Relaxed surfaces of Sr2Au3Zn5 (Ibam)

Miller indices refer to the conventional cell with roughly a = 10.9 Å, b = 12.7 Å, c = 6.3 Å. A slab's termination, or an adsorbate's site, needn't be the most stable one. Unless it was free, the lattice is the bulk crystal's, which may come from another functional.

A (101) slab (12 Au, 8 Sr and 20 Zn atoms), relaxed in RPBE with the first 20 atoms held:
40
Lattice="9.0406 0 0 -0.1214 9.0398 0 0 0 25.2552" pbc="T T F"
Zn 0.744 7.37 10.468
Au 5.377 3.337 10.692
Zn 4.809 0.763 11.244
Sr 8.304 1.554 11.152
Zn 2.754 2.791 11.244
Zn 0.698 4.819 11.244
Au 7.213 7.311 11.244
Sr 3.944 6.298 11.336
Au 2.243 0.16 11.796
Zn 7.189 4.739 12.02
Zn 6.1 8.731 13.235
Au 2.127 4.269 13.459
Sr 0.305 7.171 13.919
Zn 1.617 1.638 14.011
Zn 8.601 3.667 14.011
Au 6.076 6.158 14.011
Zn 3.551 8.65 14.011
Sr 5.107 2.875 14.103
Au 8.034 1.093 14.563
Zn 3.505 6.1 14.788
Zn 8.458 1.802 7.853
Au 4.292 6.611 8.2
Au 8.722 8.223 8.22
Zn 1.676 6.043 8.312
Zn 5.843 2.018 8.4
Sr 2.763 0.5 8.463
Zn 3.827 3.949 8.469
Sr 7.357 5.19 8.628
Au 1.218 3.435 8.975
Zn 6.018 8.473 9.063
Zn 7.272 4.996 16.192
Au 3.153 0.994 16.281
Sr 5.933 8.279 16.628
Zn 0.543 0.48 16.786
Sr 1.608 3.93 16.792
Zn 7.568 2.412 16.855
Zn 2.573 7.427 16.943
Au 4.567 5.246 17.035
Au -0.043 6.858 17.055
Zn 4.953 2.628 17.403

A (101) slab with CO2H added as an adsorbate (12 Au, 1 C, 1 H, 2 O, 8 Sr and 20 Zn atoms), relaxed in RPBE with the first 20 atoms held:
44
Lattice="9.0406 0 0 -0.1214 9.0398 0 0 0 25.2552" pbc="T T F"
Zn 8.458 1.802 6.603
Au 4.292 6.611 6.95
Au 8.722 8.223 6.97
Zn 1.676 6.043 7.062
Sr 2.763 0.5 7.213
Zn 5.843 2.018 7.15
Zn 3.827 3.949 7.219
Sr 7.357 5.19 7.378
Au 1.218 3.435 7.725
Zn 6.018 8.473 7.813
Zn 0.744 7.37 9.218
Au 5.377 3.337 9.442
Sr 8.304 1.554 9.902
Zn 4.809 0.763 9.994
Zn 2.754 2.791 9.994
Zn 0.698 4.819 9.994
Au 7.213 7.311 9.994
Sr 3.944 6.298 10.086
Au 2.243 0.16 10.546
Zn 7.189 4.739 10.77
Zn 6.054 8.683 11.981
Au 2.144 4.333 12.222
Sr 0.325 7.176 12.58
Zn 1.631 1.711 12.723
Zn 8.6 3.752 12.771
Au 6.207 6.128 12.813
Zn 3.562 8.721 12.779
Sr 5.109 2.903 12.861
Au 8.004 1.09 13.176
Zn 3.611 6.151 13.502
Zn 7.598 5.142 14.917
Au 3.212 1.236 14.955
Zn 7.638 2.593 15.333
Zn 2.57 7.708 15.338
Zn 0.587 0.676 15.36
Sr 1.794 4.136 15.549
Au 4.975 4.934 15.453
Sr 5.984 8.275 15.545
Au 0.079 7.077 15.758
Zn 5.032 2.522 16.398
O 5.917 0.128 17.895
C 5.571 1.326 18.017
O 5.524 1.845 19.273
H 5.79 1.129 19.897

A (101) slab with CO2H added as an adsorbate (12 Au, 1 C, 1 H, 2 O, 8 Sr and 20 Zn atoms), relaxed in RPBE with the first 20 atoms held:
44
Lattice="9.0406 0 0 -0.1214 9.0398 0 0 0 25.2552" pbc="T T F"
Zn 8.458 1.802 6.603
Au 4.292 6.611 6.95
Au 8.722 8.223 6.97
Zn 1.676 6.043 7.062
Sr 2.763 0.5 7.213
Zn 5.843 2.018 7.15
Zn 3.827 3.949 7.219
Sr 7.357 5.19 7.378
Au 1.218 3.435 7.725
Zn 6.018 8.473 7.813
Zn 0.744 7.37 9.218
Au 5.377 3.337 9.442
Sr 8.304 1.554 9.902
Zn 4.809 0.763 9.994
Zn 2.754 2.791 9.994
Zn 0.698 4.819 9.994
Au 7.213 7.311 9.994
Sr 3.944 6.298 10.086
Au 2.243 0.16 10.546
Zn 7.189 4.739 10.77
Zn 5.986 8.651 11.992
Au 2.093 4.29 12.224
Sr 0.287 7.138 12.595
Sr 5.051 2.852 12.746
Zn 1.57 1.665 12.759
Zn 8.582 3.669 12.792
Au 6.121 6.11 12.798
Zn 3.457 8.681 12.857
Au 7.942 1.054 13.192
Zn 3.462 6.132 13.536
Zn 7.612 5.006 14.876
Au 3.13 1.227 14.985
Au 5.004 4.818 15.253
Zn 0.557 0.629 15.4
Zn 7.686 2.454 15.464
Zn 2.399 7.722 15.503
Sr 5.809 8.189 15.467
Au 8.894 7.083 15.701
Sr 1.793 4.197 15.831
Zn 5.137 2.388 16.14
C 3.187 6.778 17.221
O 2.714 5.755 17.746
O 4.359 7.299 17.795
H 4.617 6.702 18.535

A (101) slab with CO2H added as an adsorbate (12 Au, 1 C, 1 H, 2 O, 8 Sr and 20 Zn atoms), relaxed in RPBE with the first 20 atoms held:
44
Lattice="9.0406 0 0 -0.1214 9.0398 0 0 0 25.2552" pbc="T T F"
Zn 8.458 1.802 6.603
Au 4.292 6.611 6.95
Au 8.722 8.223 6.97
Zn 1.676 6.043 7.062
Sr 2.763 0.5 7.213
Zn 5.843 2.018 7.15
Zn 3.827 3.949 7.219
Sr 7.357 5.19 7.378
Au 1.218 3.435 7.725
Zn 6.018 8.473 7.813
Zn 0.744 7.37 9.218
Au 5.377 3.337 9.442
Sr 8.304 1.554 9.902
Zn 4.809 0.763 9.994
Zn 2.754 2.791 9.994
Zn 0.698 4.819 9.994
Au 7.213 7.311 9.994
Sr 3.944 6.298 10.086
Au 2.243 0.16 10.546
Zn 7.189 4.739 10.77
Zn 6.039 8.672 12.014
Au 2.113 4.31 12.22
Sr 0.276 7.157 12.565
Zn 1.574 1.685 12.739
Sr 5.066 2.855 12.734
Zn 8.605 3.727 12.828
Au 6.173 6.139 12.814
Zn 3.537 8.72 12.795
Au 7.955 1.114 13.209
Zn 3.53 6.112 13.525
Zn 7.708 5.134 14.911
Au 3.121 1.318 14.957
Au 5.104 4.776 15.213
Zn 2.369 7.831 15.167
Zn 0.528 0.8 15.44
Zn 7.671 2.597 15.457
Au -0.086 7.229 15.731
Sr 5.729 8.094 15.711
Sr 1.907 4.379 15.98
Zn 5.143 2.374 16.158
O 4.486 7.205 17.607
O 2.88 5.615 17.843
C 3.727 6.446 18.287
H 3.814 6.524 19.395

A (101) slab with CO2H added as an adsorbate (12 Au, 1 C, 1 H, 2 O, 8 Sr and 20 Zn atoms), relaxed in RPBE with the first 20 atoms held:
44
Lattice="9.0406 0 0 -0.1214 9.0398 0 0 0 25.2552" pbc="T T F"
Zn 8.458 1.802 6.603
Au 4.292 6.611 6.95
Au 8.722 8.223 6.97
Zn 1.676 6.043 7.062
Sr 2.763 0.5 7.213
Zn 5.843 2.018 7.15
Zn 3.827 3.949 7.219
Sr 7.357 5.19 7.378
Au 1.218 3.435 7.725
Zn 6.018 8.473 7.813
Zn 0.744 7.37 9.218
Au 5.377 3.337 9.442
Sr 8.304 1.554 9.902
Zn 4.809 0.763 9.994
Zn 2.754 2.791 9.994
Zn 0.698 4.819 9.994
Au 7.213 7.311 9.994
Sr 3.944 6.298 10.086
Au 2.243 0.16 10.546
Zn 7.189 4.739 10.77
Zn 6.041 8.663 12.004
Au 2.088 4.262 12.222
Sr 0.31 7.138 12.587
Zn 1.653 1.657 12.765
Zn 8.54 3.739 12.809
Au 6.208 6.097 12.829
Zn 3.537 8.706 12.803
Sr 5.094 2.91 12.905
Au 8.028 1.051 13.165
Zn 3.553 6.128 13.366
Au 3.274 1.157 15.025
Zn 7.409 5.121 15.045
Zn 0.657 0.571 15.339
Zn 7.663 2.545 15.309
Zn 2.69 7.536 15.435
Sr 1.725 4.049 15.565
Au 4.703 5.31 15.58
Au 0.111 6.981 15.745
Sr 6.057 8.403 15.663
Zn 5.072 2.742 16.264
O 6.01 0.214 17.917
O 5.263 2.33 18.289
C 5.659 1.178 18.659
H 5.698 1.015 19.758

A (101) slab (12 Au, 8 Sr and 20 Zn atoms), relaxed in RPBE with the first 20 atoms held:
40
Lattice="9.0406 0 0 -0.1214 9.0398 0 0 0 25.2552" pbc="T T F"
Zn 8.458 1.802 6.603
Au 4.292 6.611 6.95
Au 8.722 8.223 6.97
Zn 1.676 6.043 7.062
Sr 2.763 0.5 7.213
Zn 5.843 2.018 7.15
Zn 3.827 3.949 7.219
Sr 7.357 5.19 7.378
Au 1.218 3.435 7.725
Zn 6.018 8.473 7.813
Zn 0.744 7.37 9.218
Au 5.377 3.337 9.442
Sr 8.304 1.554 9.902
Zn 4.809 0.763 9.994
Zn 2.754 2.791 9.994
Zn 0.698 4.819 9.994
Au 7.213 7.311 9.994
Sr 3.944 6.298 10.086
Au 2.243 0.16 10.546
Zn 7.189 4.739 10.77
Zn 6.03 8.644 11.973
Au 2.046 4.249 12.242
Sr 0.293 7.127 12.603
Zn 1.625 1.623 12.799
Sr 5.04 2.865 12.78
Au 6.189 6.053 12.841
Zn 3.501 8.683 12.814
Zn 8.477 3.733 12.862
Au 8.001 1.056 13.182
Zn 3.54 6.095 13.429
Au 3.215 1.092 15.065
Zn 7.271 5.049 15.107
Zn 0.588 0.525 15.422
Zn 7.608 2.456 15.42
Sr 5.966 8.354 15.361
Sr 1.639 3.998 15.569
Zn 2.613 7.478 15.576
Au 4.552 5.375 15.762
Au -0.005 6.935 15.772
Zn 5.022 2.768 16.1

A (101) slab (12 Au, 8 Sr and 20 Zn atoms), relaxed in r2SCAN with the first 20 atoms held:
40
Lattice="8.7934 0 0 -0.1098 8.7927 0 0 0 25.0273" pbc="T T F"
Zn 8.259 1.941 10.403
Au 4.269 6.381 10.613
Sr 2.631 0.424 11.078
Zn 5.796 1.841 11.162
Zn 3.782 3.829 11.162
Sr 7.173 5.023 11.246
Zn 1.768 5.818 11.162
Au 8.124 8.226 11.162
Au 1.236 3.31 11.711
Zn 5.616 8.169 11.921
Zn 0.718 7.148 13.106
Au 5.208 3.215 13.316
Sr 8.065 1.502 13.781
Zn 4.676 0.707 13.865
Zn 2.662 2.696 13.865
Zn 0.648 4.684 13.865
Sr 3.813 6.101 13.949
Au 7.004 7.092 13.865
Au 2.175 0.144 14.414
Zn 6.979 4.584 14.624
Zn 2.919 0.536 7.886
Au 7.468 5.378 8.21
Au 0.388 0.81 8.332
Zn 6.926 2.839 8.396
Sr 1.547 3.791 8.371
Zn 2.994 6.816 8.404
Zn 4.887 4.888 8.461
Sr 6.064 8.333 8.541
Au 4.415 2.355 8.973
Zn 0.503 7.016 9.091
Zn 5.831 8.302 15.937
Au 2.029 4.17 16.055
Sr 0.27 6.985 16.486
Zn 1.557 1.637 16.567
Zn 8.312 3.686 16.632
Zn 3.34 8.502 16.623
Sr 4.897 2.734 16.656
Au 6.056 5.715 16.696
Au 7.769 1.147 16.818
Zn 3.525 5.989 17.142

A (321) slab (24 Au, 16 Sr and 40 Zn atoms), relaxed in r2SCAN:
80
Lattice="8.7934 0 0 -4.3694 17.1627 0 0 0 25.3582" pbc="T T F"
Zn -0.702 8.299 8.055
Zn 5.62 8.945 8.078
Au 3.164 0.289 8.238
Au 6.962 3.875 8.181
Zn 0.332 12.496 8.156
Au -2.186 13.204 8.176
Zn 1.283 16.747 8.222
Zn 4.488 4.565 8.423
Sr 4.736 15.895 8.431
Sr 1.436 3.048 8.48
Sr 3.751 11.671 8.645
Zn -0.346 5.89 8.692
Sr 2.649 7.343 8.717
Zn 7.221 1.451 8.804
Zn -1.66 10.763 8.878
Au 5.955 6.599 9.062
Au 0.873 10.109 9.067
Au 1.85 14.369 9.072
Zn 4.753 2.145 9.171
Zn -0.686 15.071 9.193
Au 4.786 9.055 10.541
Zn -2.773 13.523 10.625
Zn 2.645 0.465 10.729
Au 0.102 1.168 10.732
Zn 3.513 4.636 10.749
Au 1.029 5.398 10.843
Zn 3.567 14.104 10.984
Zn 2.315 9.621 11.166
Sr 6.977 3.944 11.267
Sr -0.75 8.191 11.296
Zn -2.525 11.061 11.377
Zn 4.95 6.618 11.526
Sr 0.535 12.46 11.458
Sr 1.688 16.772 11.521
Au 4.162 2.329 11.791
Au -1.21 15.27 11.806
Zn -3.745 15.999 11.822
Zn 1.545 3.027 11.946
Au 3.778 11.68 11.911
Zn 2.454 7.206 12.092
Zn 8.304 1.467 13.266
Zn 0.419 5.646 13.412
Au 2.611 14.156 13.447
Zn 1.341 9.837 13.536
Au 6.596 6.344 13.567
Au -1.195 10.566 13.553
Zn 5.808 2.055 13.833
Sr 4.701 9.064 13.837
Sr -2.939 13.376 13.9
Zn 0.12 14.775 13.982
Sr 2.715 0.483 14.062
Sr 3.781 4.73 14.091
Zn 4.074 16.215 14.192
Zn 2.822 11.732 14.374
Au 0.936 3.276 14.515
Zn 7.245 4.038 14.609
Au 1.862 7.506 14.626
Zn -0.68 8.208 14.63
Zn 0.368 12.313 14.733
Au 1.603 16.781 14.817
Zn 6.005 6.528 16.187
Zn -1.718 10.765 16.165
Au 4.803 2.074 16.297
Au 4.539 11.467 16.286
Au -3.278 15.727 16.291
Zn -0.744 15.073 16.48
Sr 8.109 1.331 16.641
Zn 3.537 7.222 16.554
Zn 2.311 2.783 16.666
Sr 2.638 14.165 16.713
Zn 6.27 4.108 16.935
Sr 0.529 5.625 16.878
Sr 1.653 9.941 16.927
Au -1.199 8.385 17.12
Zn 5.106 9.089 17.136
Au 3.796 4.799 17.177
Au -0.219 12.632 17.182
Zn -2.737 13.34 17.202
Zn 2.667 0.375 17.304
Zn 0.769 16.891 17.28

A (211) slab (18 Au, 12 Sr and 30 Zn atoms), relaxed in r2SCAN:
60
Lattice="8.7934 0 0 -2.1298 12.3111 0 0 0 27.1679" pbc="T T F"
Zn 1.866 3.402 7.828
Zn 1.416 0.901 8.302
Zn 8.266 2.923 8.259
Sr 4.882 2.032 8.466
Au 7.645 0.448 8.673
Zn 2.677 7.139 8.998
Sr 6.06 6.228 9.373
Au 0.195 7.681 9.395
Au 3.219 4.677 9.515
Zn 0.507 5.084 9.498
Zn 3.581 11.344 9.782
Au 1.002 12.121 9.905
Sr -1.749 10.382 10.038
Au 4.077 8.849 10.351
Au 7.213 3.433 10.526
Zn 1.588 9.619 10.542
Zn 7.163 0.825 11.181
Sr 1.568 2.357 11.298
Zn 4.709 3.646 11.38
Zn 4.665 1.057 11.711
Zn -0.607 7.613 11.778
Zn -0.297 5.081 12.07
Zn 5.756 8.125 12.132
Sr 2.746 6.444 12.223
Zn 0.561 11.633 12.507
Au 5.99 5.557 12.624
Au 0.148 0.019 12.918
Au 1.003 9.126 13.144
Sr 3.92 10.644 13.249
Zn -1.557 9.786 13.395
Zn 3.632 3.449 13.772
Sr 6.949 2.591 13.919
Au 1.072 4.109 14.024
Au 4.056 0.905 14.25
Au 4.878 7.678 14.544
Zn 1.514 1.602 14.661
Sr -0.671 6.791 14.945
Zn 5.112 5.11 15.036
Zn 2.371 8.154 15.097
Zn 2.682 5.622 15.39
Zn 6.203 12.178 15.457
Zn 6.159 9.589 15.788
Sr 0.507 10.878 15.87
Zn 5.835 0.099 15.987
Zn 0.487 3.616 16.626
Au 3.655 9.801 16.642
Au 6.791 4.385 16.816
Sr 3.824 2.853 17.13
Au 1.072 1.114 17.263
Zn 7.287 1.891 17.385
Zn 1.568 8.15 17.67
Au -1.145 8.558 17.653
Au 1.88 5.554 17.773
Sr 4.808 7.007 17.795
Zn -0.602 6.095 18.169
Au 5.353 0.475 18.495
Sr 5.986 11.203 18.702
Zn 2.788 0.023 18.866
Zn 2.603 10.312 18.909
Zn 0.209 9.832 19.34

A (130) slab (18 Au, 12 Sr and 30 Zn atoms), relaxed in r2SCAN with the first 22 atoms held:
60
Lattice="6.276 0 0 3.138 17.1504 0 0 0 27.0775" pbc="T T F"
Au 3.138 1.608 11.61
Zn 3.138 10.08 11.584
Zn 1.569 5.815 12.089
Zn 4.707 5.815 12.089
Sr 6.276 8.905 12.228
Au 3.138 7.791 12.801
Au 4.707 11.803 12.782
Au 7.845 11.803 12.782
Au 3.138 15.815 12.763
Sr 6.276 14.701 13.337
Zn 1.569 0.641 13.475
Zn 4.707 0.641 13.475
Au 6.276 4.848 13.954
Zn 3.138 13.526 13.981
Sr 3.138 3.641 14.29
Zn 6.276 2.342 14.616
Zn 1.569 6.847 14.724
Zn 4.707 6.847 14.724
Zn 6.276 11.353 14.832
Sr 3.138 10.053 15.158
Zn 3.138 0.168 15.467
Au 6.276 8.846 15.494
Zn 6.273 2.825 7.933
Zn 4.94 15.874 8.262
Zn 7.609 15.873 8.26
Sr 3.137 1.734 8.381
Au 6.274 0.431 8.844
Au 1.641 4.534 8.911
Au 4.633 4.535 8.912
Au 6.275 8.644 9.169
Sr 3.137 7.421 9.438
Zn 4.587 10.557 9.583
Zn 7.963 10.557 9.586
Zn 6.276 6.225 10.05
Au 6.275 14.691 10.126
Sr 3.137 13.577 10.41
Zn 6.277 12.197 10.68
Zn 4.703 16.779 10.87
Zn 7.849 16.78 10.871
Zn 3.137 4.111 10.989
Sr 6.275 2.797 11.246
Zn 4.634 12.992 15.955
Zn 7.919 12.993 15.956
Sr 3.138 16.202 16.041
Au 1.589 1.927 16.686
Au 4.688 1.928 16.686
Au 3.139 6.027 16.708
Au 6.276 14.952 16.697
Sr 6.276 4.781 17.184
Zn 4.859 7.847 17.454
Zn 7.694 7.847 17.454
Zn 3.138 3.692 17.758
Au 3.14 11.972 17.918
Sr 6.277 10.932 18.135
Zn 3.139 9.484 18.37
Zn 4.544 14.107 18.474
Zn 8.011 14.107 18.471
Zn 6.277 1.521 18.672
Sr 3.139 0.096 18.92
Au 3.139 16.169 19.187
